Relaxed structures from a DFT study of OH adsorbed on Co(0001)

They can include metastable forms and reference structures, such as a clean host or a free molecule. Learned potentials proposed many of the starting structures, and made any amorphous part.

A slab (Co64HO, net moment 104.4 μB), relaxed in rev-vdW-DF2 with the first 32 atoms held:
66
Lattice="9.913 0 0 -4.9565 8.5849 0 0 0 22.5" pbc="T T F"
Co 0 1.431 6
Co 2.478 1.431 6
Co 4.957 1.431 6
Co 7.435 1.431 6
Co -1.239 3.577 6
Co 1.239 3.577 6
Co 3.717 3.577 6
Co 6.196 3.577 6
Co -2.478 5.723 6
Co 0 5.723 6
Co 2.478 5.723 6
Co 4.957 5.723 6
Co -3.717 7.87 6
Co -1.239 7.87 6
Co 1.239 7.87 6
Co 3.717 7.87 6
Co 1.239 0.715 8.001
Co 3.717 0.715 8.001
Co 6.196 0.715 8.001
Co 8.674 0.715 8.001
Co 0 2.862 8.001
Co 2.478 2.862 8.001
Co 4.957 2.862 8.001
Co 7.435 2.862 8.001
Co -1.239 5.008 8.001
Co 1.239 5.008 8.001
Co 3.717 5.008 8.001
Co 6.196 5.008 8.001
Co -2.478 7.154 8.001
Co 0 7.154 8.001
Co 2.478 7.154 8.001
Co 4.957 7.154 8.001
Co 0.009 1.43 10.031
Co 7.446 1.429 10.031
Co -1.229 3.575 10.035
Co 1.253 3.569 10.039
Co 6.201 3.567 10.037
Co -2.467 5.717 10.034
Co 0.007 5.715 10.035
Co 2.484 5.716 10.031
Co 4.969 5.716 10.03
Co -3.705 7.862 10.03
Co -1.228 7.87 10.037
Co 1.246 7.861 10.031
Co 3.727 7.864 10.039
Co 2.493 1.429 10.07
Co 4.962 1.427 10.07
Co 3.727 3.565 10.07
Co 1.21 0.692 11.967
Co 6.241 0.689 11.969
Co 8.681 0.712 11.978
Co 0.003 2.856 11.976
Co 7.447 2.855 11.974
Co -1.233 5.004 11.98
Co 1.245 5.008 11.976
Co 3.723 5.045 11.967
Co 6.202 5.008 11.973
Co -2.475 7.149 11.973
Co 0.012 7.147 11.974
Co 2.485 7.15 11.978
Co 4.966 7.148 11.977
Co 3.726 0.668 12.059
Co 2.447 2.88 12.06
Co 5.002 2.878 12.059
O 3.722 2.143 13.402
H 3.716 2.146 14.375

A slab (Co64HO, net moment 104.5 μB), relaxed in rev-vdW-DF2 with the first 32 atoms held:
66
Lattice="9.913 0 0 -4.9565 8.5849 0 0 0 22.5" pbc="T T F"
Co 0 1.431 6
Co 2.478 1.431 6
Co 4.957 1.431 6
Co 7.435 1.431 6
Co -1.239 3.577 6
Co 1.239 3.577 6
Co 3.717 3.577 6
Co 6.196 3.577 6
Co -2.478 5.723 6
Co 0 5.723 6
Co 2.478 5.723 6
Co 4.957 5.723 6
Co -3.717 7.87 6
Co -1.239 7.87 6
Co 1.239 7.87 6
Co 3.717 7.87 6
Co 1.239 0.715 8.001
Co 3.717 0.715 8.001
Co 6.196 0.715 8.001
Co 8.674 0.715 8.001
Co 0 2.862 8.001
Co 2.478 2.862 8.001
Co 4.957 2.862 8.001
Co 7.435 2.862 8.001
Co -1.239 5.008 8.001
Co 1.239 5.008 8.001
Co 3.717 5.008 8.001
Co 6.196 5.008 8.001
Co -2.478 7.154 8.001
Co 0 7.154 8.001
Co 2.478 7.154 8.001
Co 4.957 7.154 8.001
Co 0.01 1.437 10.05
Co 2.485 1.435 10.049
Co 4.964 1.427 10.037
Co 7.442 1.427 10.036
Co 3.718 3.57 10.049
Co 6.204 3.576 10.033
Co -2.472 5.72 10.035
Co 2.478 5.712 10.05
Co 4.965 5.721 10.033
Co -3.711 7.864 10.033
Co -1.233 7.864 10.033
Co 1.246 7.866 10.036
Co 3.725 7.866 10.03
Co -1.224 3.571 10.05
Co 1.247 3.573 10.066
Co 0.013 5.713 10.051
Co 1.246 0.67 11.968
Co 3.729 0.708 11.976
Co 6.202 0.711 11.982
Co 8.675 0.708 11.975
Co 4.97 2.855 11.976
Co 7.433 2.855 11.976
Co -1.273 5.027 11.971
Co 3.761 5.024 11.968
Co 6.2 5.001 11.979
Co -2.47 7.154 11.979
Co 0.004 7.158 11.976
Co 2.485 7.156 11.975
Co 4.956 7.155 11.977
Co -0.052 2.83 12.05
Co 2.543 2.825 12.053
Co 1.241 5.067 12.05
O 1.246 3.573 13.363
H 1.25 3.571 14.336
